Relaxed structures: P42/nmc Nb4O5(100) on P-6m2 WC(10-10)

3 cells of Nb4O5(100) on 12 of WC(10-10), with [01-1] along [0001]; the film is strained by +3.9% and −0.7% in the plane and −1.1% along its normal. The learned potential PET-MAD placed the film on the substrate, for up to three pairs of terminations. DFT then relaxed up to 6 Å on each side of the interface, with the rest of the substrate held and the rest of the film rigid, and the same atoms of each slab alone.

The interface (60 C, 48 Nb, 60 O and 60 W atoms), relaxed in r2SCAN+rVV10:
228
Lattice="8.4986 0 0 0 11.6196 0 0 0 38.4" pbc="T T F"
W 2.83 0 7.135
W 5.663 0 7.135
W 8.496 0 7.135
W 2.83 2.905 7.135
W 5.663 2.905 7.135
W 8.496 2.905 7.135
W 2.83 5.809 7.135
W 5.663 5.809 7.135
W 8.496 5.809 7.135
W 2.83 8.714 7.135
W 5.663 8.714 7.135
W 8.496 8.714 7.135
C 1.413 1.452 7.861
C 4.246 1.452 7.861
C 7.079 1.452 7.861
C 1.413 4.357 7.861
C 4.246 4.357 7.861
C 7.079 4.357 7.861
C 1.413 7.262 7.861
C 4.246 7.262 7.861
C 7.079 7.262 7.861
C 1.413 10.167 7.861
C 4.246 10.167 7.861
C 7.079 10.167 7.861
W 2.831 1.453 9.566
W 5.664 1.453 9.566
W 8.497 1.453 9.566
W 2.831 4.357 9.566
W 5.664 4.357 9.566
W 8.497 4.357 9.566
W 2.831 7.262 9.566
W 5.664 7.262 9.566
W 8.497 7.262 9.566
W 2.831 10.167 9.566
W 5.664 10.167 9.566
W 8.497 10.167 9.566
C 1.411 0 10.422
C 4.244 0 10.422
C 7.077 0 10.422
C 1.411 2.905 10.422
C 4.244 2.905 10.422
C 7.077 2.905 10.422
C 1.411 5.81 10.422
C 4.244 5.81 10.422
C 7.077 5.81 10.422
C 1.411 8.715 10.422
C 4.244 8.715 10.422
C 7.077 8.715 10.422
W 0 0 12.096
W 2.833 0 12.096
W 5.666 0 12.096
W 0 2.905 12.096
W 2.833 2.905 12.096
W 5.666 2.905 12.096
W 0 5.81 12.096
W 2.833 5.81 12.096
W 5.666 5.81 12.096
W 0 8.715 12.096
W 2.833 8.715 12.096
W 5.666 8.715 12.096
C 1.416 1.453 12.934
C 4.249 1.453 12.934
C 7.082 1.453 12.934
C 1.416 4.357 12.934
C 4.249 4.357 12.934
C 7.082 4.357 12.934
C 1.416 7.262 12.934
C 4.249 7.262 12.934
C 7.082 7.262 12.934
C 1.416 10.167 12.934
C 4.249 10.167 12.934
C 7.082 10.167 12.934
W 2.836 1.443 14.615
W 5.665 1.453 14.621
W 8.497 1.464 14.598
W 2.832 4.36 14.614
W 5.66 4.356 14.618
W 8.495 4.355 14.603
W 2.832 7.26 14.614
W 5.66 7.261 14.617
W 8.495 7.266 14.601
W 0.001 10.16 14.596
W 2.836 10.168 14.618
W 5.665 10.166 14.616
C 7.075 0.003 15.418
C 1.404 2.907 15.425
C 1.426 5.817 15.427
C 7.057 5.805 15.433
C 1.402 8.706 15.445
C 7.082 8.715 15.445
C 1.424 11.616 15.415
C 4.255 2.885 15.474
C 7.085 2.92 15.461
C 4.237 5.808 15.454
C 4.249 8.72 15.479
C 4.254 11.617 15.485
W 0.025 0.024 17.037
W 2.814 2.882 17.098
W 2.825 5.82 17.142
W 5.647 5.791 17.143
W 8.487 5.826 17.064
W 2.826 8.694 17.129
W 5.682 8.728 17.134
W 0.012 2.929 17.165
W 5.675 2.908 17.151
W 0.002 8.706 17.174
W 2.845 11.616 17.175
W 5.692 11.595 17.152
C 1.43 4.38 17.74
C 7.052 7.25 17.701
C 1.445 10.181 17.743
C 1.41 1.44 17.766
C 7.102 1.46 17.759
C 7.144 10.204 17.759
C 4.221 4.273 17.888
C 4.24 7.26 17.953
C 4.207 10.144 18
C 1.383 7.186 18.066
C 4.335 1.443 18.176
C 7.143 4.511 18.177
Nb 0.817 5.01 19.616
Nb 7.081 6.65 19.611
O 5.95 8.622 19.621
Nb 4.045 8.687 19.633
Nb 1.023 10.726 19.632
Nb 6.437 1.377 19.654
Nb 4.136 3.118 19.668
O 2.784 4.594 20.045
O 8.324 0.61 20.074
Nb 3.787 0.064 20.643
Nb 0.95 7.803 20.759
O 2.784 1.963 20.855
Nb 6.651 3.961 20.868
O 5.606 5.857 20.896
O 3.039 7.539 20.928
O 5.886 11.42 20.88
O 0.298 3.617 20.975
O 8.442 9.674 20.994
Nb 0.803 1.693 21.491
Nb 3.592 5.617 21.547
O 1.373 5.913 21.541
O 7.451 7.553 21.514
Nb 6.432 9.494 21.53
O 4.221 9.802 21.477
O 1.853 11.363 21.484
O 7.025 2.051 21.623
O 4.641 3.713 21.617
O 4.336 0.821 22.71
Nb 6.531 0.522 22.829
Nb 3.274 2.768 22.839
O 7.201 4.729 22.779
Nb 6.093 6.693 22.826
Nb 3.775 8.296 22.841
O 1.527 8.602 22.773
Nb 0.954 4.383 22.86
Nb 0.436 10.521 22.853
Nb 0.698 1.627 24.207
Nb 3.535 5.525 24.23
Nb 6.361 9.386 24.23
O 7.022 1.937 24.261
O 4.554 3.615 24.261
O 1.355 5.822 24.266
O 7.39 7.487 24.256
O 4.191 9.697 24.263
O 1.73 11.355 24.25
O 2.717 1.946 24.726
O 0.271 3.606 24.723
O 5.55 5.819 24.726
O 3.103 7.479 24.723
O 8.383 9.692 24.726
O 5.936 11.352 24.723
Nb 3.759 0.045 24.769
Nb 6.591 3.918 24.769
Nb 0.926 7.791 24.769
O 0.066 0.803 26.127
Nb 6.341 1.197 26.127
Nb 4.038 2.777 26.127
O 2.899 4.677 26.127
Nb 0.676 5.07 26.127
Nb 6.871 6.65 26.127
O 5.732 8.55 26.127
Nb 3.508 8.943 26.127
Nb 1.205 10.524 26.127
Nb 3.741 0.031 27.428
Nb 6.574 3.905 27.428
Nb 0.909 7.778 27.428
O 2.738 1.958 27.548
O 5.57 5.831 27.548
O 8.403 9.704 27.548
O 0.263 3.636 27.552
O 3.095 7.509 27.552
O 5.928 11.383 27.552
O 7.031 1.948 27.99
O 4.55 3.632 27.985
O 1.365 5.821 27.99
O 7.383 7.505 27.985
O 4.198 9.694 27.99
O 1.717 11.379 27.985
Nb 0.709 1.67 28.057
Nb 3.542 5.543 28.057
Nb 6.375 9.417 28.057
O 4.425 0.94 29.335
O 7.258 4.813 29.335
O 1.592 8.686 29.335
Nb 6.649 0.519 29.464
Nb 3.253 2.834 29.453
Nb 0.983 4.392 29.464
Nb 6.085 6.707 29.453
Nb 3.816 8.265 29.464
Nb 0.42 10.581 29.453
Nb 0.732 1.678 30.662
O 4.634 3.54 30.739
Nb 3.565 5.551 30.662
O 7.466 7.413 30.739
Nb 6.398 9.424 30.662
O 1.801 11.287 30.739
O 6.982 1.958 30.804
O 1.316 5.831 30.804
O 4.149 9.704 30.804
Nb 3.764 0.032 30.877
Nb 6.596 3.905 30.877
Nb 0.931 7.779 30.877
O 2.769 1.797 31.206
O 0.12 3.62 31.197
O 5.602 5.671 31.206
O 2.953 7.493 31.197
O 8.435 9.544 31.206
O 5.785 11.367 31.197

The strained slab of P42/nmc Nb4O5(100) alone (48 Nb and 60 O atoms), relaxed in r2SCAN+rVV10:
108
Lattice="8.4986 0 0 0 11.6196 0 0 0 25.92" pbc="T T F"
O 4.262 9.076 6.447
O 7.911 0.155 6.786
O 2.293 3.894 6.789
Nb 7.298 6.502 7.802
Nb 3.252 9.27 7.833
Nb 6.692 1.192 7.899
Nb 3.67 3.186 7.913
Nb 0.708 10.922 7.946
Nb 1.058 4.904 7.979
Nb 3.757 0.159 9.041
Nb 6.605 4.043 9.034
O 5.569 5.872 9.004
O 3.009 7.566 9.032
Nb 0.82 7.774 9.027
O 5.849 11.416 9.033
O 2.641 1.949 9.053
O 0.212 3.593 9.12
O 8.267 9.647 9.079
O 7.283 7.518 9.62
Nb 0.605 1.633 9.728
O 6.963 2.042 9.716
O 4.581 3.677 9.672
Nb 3.544 5.573 9.659
O 1.417 5.873 9.712
Nb 6.254 9.381 9.732
O 4.188 9.756 9.65
O 1.684 11.398 9.671
O 4.266 0.826 10.929
O 1.419 8.614 10.942
Nb 6.556 0.494 11.016
Nb 3.18 2.841 11.008
Nb 0.919 4.373 11.038
O 7.151 4.722 10.951
Nb 5.971 6.661 10.986
Nb 3.684 8.24 10.985
Nb 0.316 10.543 11.015
Nb 6.281 9.37 12.348
Nb 0.616 1.618 12.386
O 6.955 1.931 12.41
O 4.482 3.613 12.403
Nb 3.469 5.513 12.367
O 1.3 5.814 12.409
O 7.305 7.476 12.39
O 4.112 9.681 12.395
O 1.64 11.353 12.399
Nb 3.684 0.038 12.921
O 2.642 1.939 12.878
O 0.196 3.599 12.875
Nb 6.517 3.911 12.921
O 5.475 5.812 12.878
O 3.029 7.473 12.875
Nb 0.851 7.785 12.921
O 8.308 9.685 12.878
O 5.862 11.346 12.875
O 8.49 0.797 14.279
Nb 6.267 1.19 14.279
Nb 3.964 2.771 14.279
O 2.825 4.67 14.279
Nb 0.601 5.064 14.279
Nb 6.797 6.644 14.279
O 5.657 8.543 14.279
Nb 3.434 8.937 14.279
Nb 1.131 10.517 14.279
Nb 3.667 0.025 15.58
Nb 6.5 3.898 15.58
Nb 0.834 7.771 15.58
O 2.663 1.951 15.7
O 0.188 3.63 15.705
O 5.496 5.824 15.7
O 3.021 7.503 15.705
O 8.329 9.697 15.7
O 5.854 11.376 15.705
O 6.956 1.941 16.142
O 4.475 3.626 16.137
O 1.29 5.815 16.142
O 7.308 7.499 16.137
O 4.123 9.688 16.142
O 1.642 11.372 16.137
Nb 0.634 1.664 16.209
Nb 3.467 5.537 16.209
Nb 6.3 9.41 16.209
O 4.35 0.933 17.487
O 7.183 4.807 17.487
O 1.517 8.68 17.487
Nb 6.574 0.512 17.616
Nb 3.178 2.828 17.605
Nb 0.908 4.386 17.616
Nb 6.011 6.701 17.605
Nb 3.741 8.259 17.616
Nb 0.345 10.574 17.605
Nb 0.657 1.671 18.814
Nb 3.49 5.545 18.814
Nb 6.323 9.418 18.814
O 4.559 3.534 18.892
O 7.392 7.407 18.892
O 1.726 11.28 18.892
Nb 3.689 0.026 19.029
O 6.907 1.951 18.956
Nb 6.522 3.899 19.029
O 1.242 5.824 18.956
Nb 0.856 7.772 19.029
O 4.074 9.697 18.956
O 0.045 3.614 19.349
O 2.878 7.487 19.349
O 5.711 11.36 19.349
O 2.695 1.791 19.358
O 5.528 5.664 19.358
O 8.361 9.537 19.358
